Relaxed crystal structures

CeBiNSe2 (P4/nmm), relaxed in r2SCAN+rVV10:
{"group": "P4/nmm", "origin": 2, "cell": {"a": 4.035, "c": 14.668}, "sites": [["Ce", "2c", 0.25, 0.25, 0.0755], ["Bi", "2c", 0.25, 0.25, 0.6372], ["N", "2a", 0.75, 0.25, 0], ["Se", "2c", 0.25, 0.25, 0.4002], ["Se", "2c", 0.25, 0.25, 0.8175]]}

BiCuOSe (P4/nmm), relaxed in r2SCAN+rVV10:
{"group": "P4/nmm", "origin": 2, "cell": {"a": 3.902, "c": 8.955}, "sites": [["Bi", "2c", 0.25, 0.25, 0.14], ["Cu", "2b", 0.75, 0.25, 0.5], ["Se", "2c", 0.25, 0.25, 0.6734], ["O", "2a", 0.75, 0.25, 0]]}

BiOI (P4/nmm), relaxed in r2SCAN+rVV10:
{"group": "P4/nmm", "origin": 2, "cell": {"a": 3.991, "c": 9.24}, "sites": [["Bi", "2c", 0.25, 0.25, 0.1318], ["I", "2c", 0.25, 0.25, 0.6689], ["O", "2a", 0.75, 0.25, 0]]}

BiN (P4/nmm), relaxed in r2SCAN+rVV10:
{"group": "P4/nmm", "origin": 2, "cell": {"a": 4.006, "c": 4.838}, "sites": [["Bi", "2c", 0.25, 0.25, 0.226], ["N", "2a", 0.75, 0.25, 0]]}

TlBiO2 (P4/nmm), relaxed in r2SCAN+rVV10:
{"group": "P4/nmm", "origin": 2, "cell": {"a": 3.943, "c": 10.066}, "sites": [["Bi", "2c", 0.25, 0.25, 0.1375], ["Tl", "2c", 0.25, 0.25, 0.6105], ["O", "4f", 0.75, 0.25, 0.2296]]}

BiCuOS (P4/nmm), relaxed in r2SCAN+rVV10:
{"group": "P4/nmm", "origin": 2, "cell": {"a": 3.846, "c": 8.553}, "sites": [["Bi", "2c", 0.25, 0.25, 0.1486], ["Cu", "2b", 0.75, 0.25, 0.5], ["S", "2c", 0.25, 0.25, 0.6656], ["O", "2a", 0.75, 0.25, 0]]}

TlPb2BiO4 (P4/nmm), relaxed in r2SCAN+rVV10:
{"group": "P4/nmm", "origin": 2, "cell": {"a": 5.596, "c": 13.512}, "sites": [["Bi", "2c", 0.25, 0.25, 0.1723], ["Tl", "2c", 0.25, 0.25, 0.8612], ["Pb", "4f", 0.75, 0.25, 0.3372], ["O", "8j", 0.0086, 0.0086, 0.249]]}

TlPb3BiO5 (P4/nmm), relaxed in r2SCAN+rVV10:
{"group": "P4/nmm", "origin": 2, "cell": {"a": 3.957, "c": 25.32}, "sites": [["Pb", "2c", 0.25, 0.25, 0.047], ["Tl", "2c", 0.25, 0.25, 0.8542], ["Bi", "2c", 0.25, 0.25, 0.2459], ["Pb", "2c", 0.25, 0.25, 0.6471], ["Pb", "2c", 0.25, 0.25, 0.4473], ["O", "2a", 0.75, 0.25, 0], ["O", "4f", 0.75, 0.25, 0.2097], ["O", "4f", 0.75, 0.25, 0.4002]]}

KPb3BiO5 (P4/nmm), relaxed in r2SCAN+rVV10:
{"group": "P4/nmm", "origin": 2, "cell": {"a": 4.016, "c": 24.196}, "sites": [["Pb", "2c", 0.25, 0.25, 0.0486], ["K", "2c", 0.25, 0.25, 0.8563], ["Bi", "2c", 0.25, 0.25, 0.2399], ["Pb", "2c", 0.25, 0.25, 0.6505], ["Pb", "2c", 0.25, 0.25, 0.4464], ["O", "2a", 0.75, 0.25, 0], ["O", "4f", 0.75, 0.25, 0.2033], ["O", "4f", 0.75, 0.25, 0.398]]}

TlF (P4/nmm), relaxed in r2SCAN+rVV10:
{"group": "P4/nmm", "origin": 2, "cell": {"a": 3.643, "c": 6.13}, "sites": [["Tl", "2c", 0.25, 0.25, 0.2606], ["F", "2c", 0.25, 0.25, 0.8657]]}

Tl4BiO2F3 (P4/nmm), relaxed in r2SCAN+rVV10:
{"group": "P4/nmm", "origin": 2, "cell": {"a": 3.798, "c": 29.089}, "sites": [["Tl", "2c", 0.25, 0.25, 0.0528], ["Tl", "2c", 0.25, 0.25, 0.8479], ["Bi", "2c", 0.25, 0.25, 0.2441], ["Tl", "2c", 0.25, 0.25, 0.6547], ["Tl", "2c", 0.25, 0.25, 0.4509], ["O", "4f", 0.75, 0.25, 0.2097], ["F", "2c", 0.25, 0.25, 0.9706], ["F", "2c", 0.25, 0.25, 0.3687], ["F", "2c", 0.25, 0.25, 0.5723]]}

Tl4BiO2F3 (P4/nmm), relaxed in LDA:
{"group": "P4/nmm", "origin": 2, "cell": {"a": 3.753, "c": 28.126}, "sites": [["Tl", "2c", 0.25, 0.25, 0.0536], ["Tl", "2c", 0.25, 0.25, 0.8497], ["Bi", "2c", 0.25, 0.25, 0.245], ["Tl", "2c", 0.25, 0.25, 0.6552], ["Tl", "2c", 0.25, 0.25, 0.4518], ["O", "4f", 0.75, 0.25, 0.209], ["F", "2c", 0.25, 0.25, 0.9695], ["F", "2c", 0.25, 0.25, 0.3675], ["F", "2c", 0.25, 0.25, 0.5708]]}

Tl4BiO2F3 (P4/nmm), relaxed in r2SCAN+rVV10:
{"group": "P4/nmm", "origin": 2, "cell": {"a": 4.011, "c": 25.888}, "sites": [["Tl", "2c", 0.25, 0.25, 0.0566], ["Tl", "2c", 0.25, 0.25, 0.853], ["Bi", "2c", 0.25, 0.25, 0.2431], ["Tl", "2c", 0.25, 0.25, 0.6603], ["Tl", "2c", 0.25, 0.25, 0.4531], ["O", "4f", 0.75, 0.25, 0.2089], ["F", "2a", 0.75, 0.25, 0], ["F", "4f", 0.75, 0.25, 0.3965]]}

InBi (P4/nmm), relaxed in r2SCAN+rVV10:
{"group": "P4/nmm", "origin": 2, "cell": {"a": 4.863, "c": 5.157}, "sites": [["Bi", "2c", 0.25, 0.25, 0.3667], ["In", "2a", 0.75, 0.25, 0]]}

InBi (P4/nmm), relaxed in LDA:
{"group": "P4/nmm", "origin": 2, "cell": {"a": 4.826, "c": 4.891}, "sites": [["Bi", "2c", 0.25, 0.25, 0.3911], ["In", "2a", 0.75, 0.25, 0]]}
